Relaxed structures: Fm-3m Xe(111) on Fm-3m BaF2(111)

1 cell of Xe(111) on 1 of BaF2(111), with [01-1] along [10-1]; the film is strained by +0.6% and +0.6% in the plane and −0.1% along its normal. The learned potential PET-MAD placed the film on the substrate, for up to three pairs of terminations. DFT then relaxed up to 6 Å on each side of the interface, with the rest of the substrate held and the rest of the film rigid, and the same atoms of each slab alone.

The interface (Ba6F12Xe6), relaxed in r2SCAN+rVV10:
24
Lattice="4.3524 0 0 -2.1762 3.7693 0 0 0 53.76" pbc="T T F"
F 2.177 3.768 6.532
Ba 2.173 1.251 7.357
F -0.001 2.509 8.264
F 2.177 1.258 10.001
Ba -0.005 2.512 10.91
F 0 0 11.812
F 0 2.513 13.588
Ba 0 0 14.477
F 2.176 1.256 15.365
F 0 0 17.142
Ba 2.176 1.256 18.031
F 0 2.513 18.919
F 2.176 1.256 20.696
Ba 0 2.513 21.605
F 0 0 22.53
F 0.001 2.513 24.258
Ba 0.001 0 25.178
F 2.178 1.256 25.989
Xe 0.01 2.514 28.77
Xe 0.037 0.016 32.563
Xe 2.237 1.29 36.189
Xe 0.06 2.546 39.72
Xe 0.052 0.023 43.322
Xe 2.243 1.275 46.931

The strained slab of Fm-3m Xe(111) alone (Xe6), relaxed in r2SCAN+rVV10:
6
Lattice="4.3524 0 0 -2.1762 3.7693 0 0 0 32" pbc="T T F"
Xe 0.066 2.524 7.031
Xe 0.051 0.044 10.627
Xe 2.258 1.301 14.227
Xe 0.082 2.558 17.758
Xe 0.074 0.035 21.359
Xe 2.265 1.286 24.969
